Relaxed surfaces of Hf3GaC2 (P63/mmc)

Miller indices refer to the conventional cell with roughly a = 3.3 Å, c = 19.2 Å. A slab's termination, or an adsorbate's site, needn't be the most stable one. Unless it was free, the lattice is the bulk crystal's, which may come from another functional.

A (0001) slab (4 C, 2 Ga and 6 Hf atoms), relaxed in r2SCAN with the first 5 atoms held:
12
Lattice="3.2913 0 0 -1.6456 2.8503 0 0 0 31.9509" pbc="T T F"
Hf 0 0 12.297
C 1.646 0.95 13.683
Hf 0 1.9 14.857
Ga 0 0 17.094
Hf 0 1.9 19.332
Ga 0 0 7.549
Hf 1.646 0.95 9.733
C 0 1.9 10.928
C 1.646 0.95 20.498
Hf 0 0 21.88
C 0 1.9 23.285
Hf 1.646 0.95 24.428

A (10-10) slab (16 C, 8 Ga and 24 Hf atoms), relaxed in r2SCAN:
48
Lattice="3.2913 0 0 0 19.1884 0 0 0 29.2517" pbc="T T F"
Ga 0 4.797 7.906
Hf 1.646 2.534 8.569
Hf 1.646 7.061 8.569
C 0 1.39 9.43
C 0 8.204 9.43
Ga 1.646 4.797 10.267
Hf 1.646 0.084 10.498
Hf 1.646 9.51 10.498
C 0 10.929 11.278
C 0 17.854 11.278
Hf 0 2.661 11.358
Hf 0 6.933 11.358
Hf 1.646 12.097 12.209
Hf 1.646 16.686 12.209
C 1.646 1.423 12.277
C 1.646 8.171 12.277
Hf 0 0.037 13.233
Hf 0 9.557 13.233
Ga 0 14.391 13.184
Ga 0 4.797 13.437
C 1.646 10.962 14.117
C 1.646 17.821 14.117
Hf 1.646 2.559 14.215
Hf 1.646 7.035 14.215
Hf 0 12.154 15.037
Hf 0 16.629 15.037
C 0 1.368 15.134
C 0 8.227 15.134
Ga 1.646 14.391 15.815
Hf 1.646 9.632 16.019
Hf 1.646 19.151 16.019
Ga 1.646 4.797 16.068
Hf 0 2.502 17.043
Hf 0 7.092 17.043
C 0 11.018 16.975
C 0 17.765 16.975
Hf 1.646 12.255 17.894
Hf 1.646 16.528 17.894
C 1.646 1.335 17.974
C 1.646 8.26 17.974
Hf 0 9.678 18.754
Hf 0 19.105 18.754
Ga 0 14.391 18.985
C 1.646 10.984 19.821
C 1.646 17.799 19.821
Hf 0 12.128 20.683
Hf 0 16.655 20.683
Ga 1.646 14.391 21.346

A (10-11) slab (16 C, 8 Ga and 24 Hf atoms), relaxed in r2SCAN with the first 24 atoms held:
48
Lattice="3.2913 0 0 1.6456 19.3989 0 0 0 29.2382" pbc="T T F"
C 3.291 10.303 12.168
Hf 1.646 18.561 12.434
C 1.646 7.421 12.7
Ga 3.291 3.907 13.139
C 3.291 17.051 13.17
Hf 1.646 11.324 13.28
Hf 1.646 1.555 13.75
Hf 3.291 8.652 13.844
Hf 1.646 15.75 13.937
Hf 1.646 5.981 14.407
C 3.291 0.254 14.517
Ga 3.291 13.397 14.549
C 1.646 9.884 14.987
Hf 3.291 18.143 15.253
C 3.291 7.002 15.52
Ga 1.646 3.489 15.958
C 1.646 16.632 15.989
Hf 3.291 10.905 16.099
Hf 3.291 1.136 16.569
Hf 1.646 8.234 16.663
Hf 3.291 15.331 16.757
Hf 3.291 5.562 17.227
C 3.291 19.234 17.337
Ga 1.646 12.979 17.368
Ga 3.291 4.686 7.941
Hf 1.646 2.327 8.216
C 3.291 1.035 8.854
Hf 1.646 6.868 8.89
Hf 3.291 18.997 9.736
C 3.291 7.906 9.878
Ga 1.646 4.338 10.264
C 1.646 17.474 10.342
Hf 3.291 2.018 10.942
Hf 3.291 16.2 11.112
Hf 1.646 9.042 11.151
Hf 3.291 6.36 11.583
C 1.646 0.664 11.694
Ga 1.646 13.835 11.923
C 3.291 9.438 17.788
Hf 1.646 17.722 17.952
C 1.646 6.573 18.347
C 3.291 16.25 18.842
Hf 1.646 10.526 18.889
Hf 3.291 7.854 19.352
Hf 1.646 14.948 19.472
Ga 3.291 12.657 20.064
C 1.646 8.996 20.669
Hf 3.291 10.091 21.475

A (20-21) slab (32 C, 16 Ga and 48 Hf atoms), relaxed in r2SCAN with the first 57 atoms held:
96
Lattice="3.2913 0 0 1.6456 38.4825 0 0 0 30.2312" pbc="T T F"
C 3.291 10.669 11.748
Ga 1.646 23.708 11.764
C 1.646 1.031 11.985
Hf 1.646 28.492 12.119
C 3.291 17.472 12.253
C 1.646 7.834 12.49
Hf 3.291 21.407 12.546
Ga 1.646 33.276 12.474
Hf 1.646 11.769 12.782
Hf 1.646 38.06 12.83
Hf 3.291 25.869 12.877
Hf 1.646 16.231 13.114
Ga 3.291 4.362 13.185
C 3.291 29.804 13.169
C 1.646 20.166 13.406
Hf 3.291 9.146 13.54
C 3.291 36.607 13.675
Ga 3.291 13.93 13.896
C 1.646 26.969 13.911
Hf 1.646 2.06 13.967
Hf 1.646 30.904 14.204
Hf 1.646 6.523 14.298
Hf 3.291 18.713 14.251
Hf 1.646 35.367 14.535
C 1.646 10.458 14.591
Ga 3.291 23.497 14.606
C 3.291 0.819 14.827
Hf 3.291 28.281 14.962
C 1.646 17.261 15.096
C 3.291 7.622 15.333
Ga 3.291 33.065 15.317
Hf 1.646 21.196 15.388
Hf 3.291 11.557 15.625
Hf 1.646 25.658 15.72
Hf 3.291 37.849 15.672
Ga 1.646 4.151 16.028
Hf 3.291 16.02 15.956
C 1.646 29.593 16.012
C 3.291 19.955 16.249
Hf 1.646 8.934 16.383
C 1.646 36.396 16.517
Ga 1.646 13.718 16.738
Hf 3.291 1.849 16.809
C 3.291 26.758 16.754
Hf 3.291 30.693 17.046
Hf 3.291 6.312 17.141
Hf 1.646 18.502 17.093
C 3.291 10.247 17.433
Ga 1.646 23.286 17.449
Hf 3.291 35.156 17.378
C 1.646 0.608 17.67
Hf 1.646 28.07 17.804
C 3.291 17.05 17.938
C 1.646 7.411 18.175
Hf 3.291 20.985 18.231
Ga 1.646 32.854 18.159
Hf 1.646 11.346 18.467
Ga 3.291 4.765 7.933
Hf 1.646 2.438 8.386
Hf 1.646 7 8.727
C 3.291 1.201 9.124
Ga 3.291 23.865 9.389
C 3.291 8.11 9.641
Hf 1.646 21.546 9.818
Hf 1.646 26.09 10.136
Hf 3.291 38.309 10.105
Ga 1.646 4.584 10.283
C 3.291 20.299 10.54
Hf 1.646 9.326 10.827
C 1.646 36.841 10.815
C 3.291 27.253 11.012
Hf 3.291 2.323 11.136
Hf 3.291 6.689 11.457
Hf 1.646 18.923 11.535
Hf 3.291 35.616 11.668
Hf 1.646 37.628 18.395
Hf 3.291 25.474 18.589
Hf 1.646 15.761 18.788
C 3.291 29.359 18.838
Hf 3.291 8.74 19.1
C 1.646 19.747 19.099
C 3.291 36.227 19.39
Ga 3.291 13.485 19.627
C 1.646 26.556 19.622
Hf 3.291 18.276 19.806
Hf 1.646 30.528 19.851
Hf 1.646 34.977 20.115
C 1.646 9.955 20.29
Hf 3.291 27.91 20.525
C 1.646 16.892 20.795
Ga 3.291 32.739 20.868
Hf 3.291 11.074 21.197
Hf 3.291 15.651 21.526
C 1.646 29.147 21.749
Ga 1.646 13.318 21.978
Hf 3.291 30.299 22.47

A (0001) slab (16 C, 8 Ga and 24 Hf atoms), relaxed in r2SCAN with the first 20 atoms held:
48
Lattice="6.5826 0 0 -3.2913 5.7007 0 0 0 31.9509" pbc="T T F"
Hf 0 0 12.297
Hf 3.291 0 12.297
Hf -1.646 2.85 12.297
Hf 1.646 2.85 12.297
C 1.646 0.95 13.683
C 4.937 0.95 13.683
C 0 3.8 13.683
C 3.291 3.8 13.683
Hf 0 1.9 14.857
Hf 3.291 1.9 14.857
Hf -1.646 4.751 14.857
Hf 1.646 4.751 14.857
Ga 0 0 17.094
Ga 3.291 0 17.094
Ga -1.646 2.85 17.094
Ga 1.646 2.85 17.094
Hf 0 1.9 19.332
Hf 3.291 1.9 19.332
Hf -1.646 4.751 19.332
Hf 1.646 4.751 19.332
Ga -1.646 2.85 7.36
Ga 0.066 0.927 7.499
Ga 2.415 2.33 7.499
Ga -0.836 5.294 7.499
Hf 4.911 0.972 9.708
Hf -0.006 3.767 9.708
Hf 3.323 3.812 9.708
Hf 1.646 0.95 9.832
C -0.018 1.899 10.943
C 3.3 1.916 10.943
C -1.636 4.735 10.943
C 1.646 4.751 10.865
C 1.646 0.95 20.5
C 4.937 0.95 20.499
C 0 3.8 20.499
C 3.291 3.8 20.499
Hf 0 0 21.883
Hf 3.291 0 21.883
Hf -1.646 2.85 21.883
Hf 1.646 2.85 21.883
C 0 1.9 23.286
C 3.291 1.9 23.286
C -1.646 4.75 23.286
C 1.646 4.751 23.287
Hf 1.646 0.95 24.432
Hf 4.937 0.95 24.432
Hf 0 3.8 24.432
Hf 3.291 3.801 24.432
